Relaxed surfaces of Hf2S3 (Fddd)

Miller indices refer to the conventional cell with roughly a = 10.2 Å, b = 7.2 Å, c = 21.7 Å. A slab's termination, or an adsorbate's site, needn't be the most stable one. Unless it was free, the lattice is the bulk crystal's, which may come from another functional.

A (001) slab with H added as an adsorbate (HHf8S12), relaxed in RPBE with the first 10 atoms held:
21
Lattice="6.3163 0 0 -2.0644 5.9694 0 0 0 24.2161" pbc="T T F"
S 1.457 0.091 6.257
S 3.827 2.894 6.257
Hf -0.516 1.492 6.815
Hf 2.642 1.492 8.126
S 0.634 3.122 8.231
Hf -1.548 4.477 8.163
S 2.586 5.832 8.231
Hf -0.516 1.492 9.981
S 3.653 2.985 9.967
S -0.433 5.969 9.967
Hf -1.548 4.477 11.658
S 0.6 2.987 11.756
S 2.619 5.965 11.755
S 1.608 0.048 13.569
Hf 5.799 1.491 13.55
S 3.674 2.931 13.565
Hf 1.61 4.476 13.608
Hf 4.767 4.471 15.222
S 0.51 3.008 15.381
S 2.712 5.941 15.381
H 4.762 4.463 17.063

A (001) slab with H added as an adsorbate (HHf8S12), relaxed in RPBE with the first 10 atoms held:
21
Lattice="6.3163 0 0 -2.0644 5.9694 0 0 0 24.2161" pbc="T T F"
S 1.457 0.091 6.257
S 3.827 2.894 6.257
Hf -0.516 1.492 6.815
Hf 2.642 1.492 8.126
S 0.634 3.122 8.231
Hf -1.548 4.477 8.163
S 2.586 5.832 8.231
Hf -0.516 1.492 9.981
S 3.653 2.985 9.967
S -0.433 5.969 9.967
Hf 4.763 4.466 11.645
S 4.756 0.058 11.911
S 0.488 2.91 11.925
S 3.524 2.898 13.309
S -0.535 5.923 13.615
Hf 1.652 4.475 13.718
Hf 5.623 1.627 13.951
Hf 4.716 4.223 15.083
H 4.611 2.324 15.489
S 0.688 3.119 15.604
S 2.836 5.745 15.636
